Relaxed structures: Fm-3m CaF2(111) on P63mc ZnS(0001)A [4H polytype]

4 cells of CaF2(111) on 4 of ZnS(0001)A, with [01-1] along [11-20]; the film is strained by −1.1% and −1.1% in the plane and +1.2% along its normal. The learned potential PET-MAD placed the film on the substrate, for up to three pairs of terminations. DFT then relaxed up to 6 Å on each side of the interface, with the rest of the substrate held and the rest of the film rigid, and the same atoms of each slab alone.

The strained slab of Fm-3m CaF2(111) alone (24 Ca and 48 F atoms), relaxed in r2SCAN+rVV10:
72
Lattice="7.5918 0 0 -3.7959 6.5747 0 0 0 30.72" pbc="T T F"
F 0.003 2.573 6.64
F 3.798 2.574 6.64
F -1.896 5.861 6.64
F 1.901 5.861 6.641
Ca 0.002 0.382 7.457
Ca 3.798 0.382 7.457
Ca -1.896 3.669 7.457
Ca 1.9 3.669 7.457
F 1.9 1.477 8.263
F 5.696 1.478 8.263
F 0.002 4.765 8.263
F 3.799 4.765 8.263
F 0.002 0.382 9.805
F 3.798 0.382 9.805
F -1.896 3.669 9.805
F 1.9 3.67 9.805
Ca 1.9 1.478 10.61
Ca 5.695 1.478 10.61
Ca 0.002 4.765 10.61
Ca 3.797 4.765 10.61
F 0.002 2.574 11.41
F 3.797 2.574 11.41
F -1.897 5.861 11.41
F 1.899 5.861 11.41
F 1.899 1.478 12.973
F 5.695 1.478 12.973
F 0.001 4.766 12.973
F 3.797 4.766 12.973
Ca 0.001 2.574 13.775
Ca 3.797 2.574 13.775
Ca -1.897 5.862 13.775
Ca 1.899 5.862 13.775
F 0.001 0.383 14.577
F 3.797 0.383 14.577
F -1.897 3.67 14.577
F 1.899 3.67 14.577
F 0.001 2.574 16.143
F 3.797 2.574 16.143
F -1.897 5.862 16.143
F 1.899 5.862 16.143
Ca 0.001 0.383 16.946
Ca 3.797 0.383 16.946
Ca -1.897 3.67 16.946
Ca 1.899 3.67 16.946
F 1.899 1.478 17.748
F 5.695 1.478 17.748
F 0.001 4.766 17.748
F 3.797 4.766 17.748
F 0.002 0.382 19.316
F 3.798 0.382 19.316
F -1.896 3.669 19.316
F 1.9 3.669 19.316
Ca 1.897 1.475 20.124
Ca 5.693 1.475 20.124
Ca -0.001 4.763 20.124
Ca 3.795 4.763 20.124
F 0.001 2.575 20.925
F 3.797 2.575 20.925
F -1.897 5.862 20.925
F 1.899 5.862 20.925
F 1.9 1.481 22.466
F 5.696 1.481 22.466
F 0.002 4.769 22.466
F 3.798 4.769 22.466
Ca 0.003 2.575 23.275
Ca 3.799 2.575 23.275
Ca -1.895 5.862 23.275
Ca 1.901 5.862 23.275
F 0 0.387 24.105
F 3.796 0.387 24.105
F -1.897 3.674 24.105
F 1.899 3.674 24.105

The interface (24 Ca, 48 F, 32 S and 32 Zn atoms), relaxed in r2SCAN+rVV10:
136
Lattice="7.5918 0 0 -3.7959 6.5747 0 0 0 57.6" pbc="T T F"
S -1.9 3.336 7.26
S -3.764 6.56 7.258
S -0.039 6.561 7.261
Zn -1.901 5.486 8.147
Zn -0.384 1.977 8.189
Zn 4.178 1.977 8.189
Zn 1.894 5.923 8.191
S 0.001 2.197 10.46
S 3.793 2.196 10.46
S -1.899 5.483 10.501
S 1.897 5.48 10.462
Zn 1.897 3.291 11.238
Zn -1.899 3.304 11.253
Zn -3.784 6.572 11.253
Zn -0.013 6.571 11.253
S 0 0 13.577
S 3.796 0 13.577
S -1.898 3.287 13.577
S 1.898 3.287 13.577
Zn 1.898 1.096 14.356
Zn 5.694 1.096 14.356
Zn 0 4.383 14.356
Zn 3.796 4.383 14.356
S 1.898 1.096 16.686
S 5.694 1.096 16.686
S 0 4.383 16.686
S 3.796 4.383 16.686
Zn 0 0 17.466
Zn 3.796 0 17.466
Zn -1.898 3.287 17.466
Zn 1.898 3.287 17.466
S 0 0 19.789
S 3.796 0 19.789
S -1.898 3.287 19.789
S 1.898 3.287 19.789
Zn 0 2.192 20.568
Zn 3.796 2.192 20.568
Zn -1.898 5.479 20.568
Zn 1.898 5.479 20.568
S 0 2.192 22.899
S 3.796 2.192 22.899
S -1.898 5.479 22.899
S 1.898 5.479 22.899
Zn 0 0 23.678
Zn 3.796 0 23.678
Zn -1.898 3.287 23.678
Zn 1.898 3.287 23.678
S 1.899 3.384 25.979
S 0.087 6.522 25.979
S 3.711 6.522 25.979
S -1.897 3.284 26.097
Zn 1.899 1.093 26.267
Zn 5.695 1.11 26.952
Zn -0.014 4.371 26.952
Zn 3.812 4.371 26.953
S 1.9 1.092 28.468
S 5.696 1.06 29.379
S 0.026 4.393 29.38
S 3.774 4.393 29.38
Zn 0.278 0.154 29.866
Zn 3.523 0.155 29.866
Zn 1.9 2.967 29.866
Zn 5.696 3.281 30.095
S 1.901 1.093 31.395
F -1.895 3.284 32.168
F 1.902 3.454 32.982
F 0.142 6.503 32.989
F 3.661 6.503 32.99
Ca 0.065 2.163 33.61
Ca 3.739 2.163 33.61
Ca -1.894 5.562 33.614
Ca 1.901 5.485 33.779
F 5.698 1.296 34.438
F -0.162 4.295 34.435
F 3.966 4.295 34.436
F 1.902 1.106 34.508
F 0.028 2.187 36.024
F 3.776 2.187 36.024
F -1.894 5.516 36.023
F 1.902 5.487 36.001
Ca 1.902 1.105 36.841
Ca 5.698 1.129 36.809
Ca -0.016 4.38 36.809
Ca 3.821 4.38 36.809
F -1.894 3.297 37.612
F 1.902 3.316 37.613
F 0.021 6.574 37.613
F 3.783 6.574 37.613
F 1.902 1.105 39.173
F 5.698 1.105 39.173
F 0.004 4.392 39.173
F 3.8 4.392 39.173
Ca 0.004 0.009 39.975
Ca 3.8 0.009 39.975
Ca -1.894 3.297 39.975
Ca 1.902 3.297 39.975
F 0.004 2.201 40.778
F 3.8 2.201 40.778
F -1.894 5.488 40.778
F 1.902 5.488 40.778
F 0.004 0.009 42.343
F 3.8 0.009 42.343
F -1.894 3.297 42.343
F 1.902 3.297 42.343
Ca 0.004 2.201 43.146
Ca 3.8 2.201 43.146
Ca -1.894 5.488 43.146
Ca 1.902 5.488 43.146
F 1.902 1.105 43.948
F 5.698 1.105 43.948
F 0.004 4.392 43.948
F 3.8 4.392 43.948
F 0.004 2.199 45.516
F 3.8 2.199 45.516
F -1.894 5.487 45.516
F 1.902 5.487 45.516
Ca 1.899 1.105 46.324
Ca 5.695 1.105 46.324
Ca 0.001 4.392 46.324
Ca 3.797 4.392 46.324
F 0.005 0.009 47.125
F 3.8 0.009 47.125
F -1.893 3.297 47.125
F 1.902 3.297 47.125
F 1.905 1.105 48.667
F 5.701 1.105 48.667
F 0.007 4.392 48.667
F 3.803 4.392 48.667
Ca 0.006 0.008 49.476
Ca 3.801 0.008 49.476
Ca -1.893 3.295 49.476
Ca 1.903 3.295 49.476
F 0.007 2.203 50.305
F 3.803 2.203 50.305
F -1.89 5.49 50.305
F 1.905 5.49 50.305
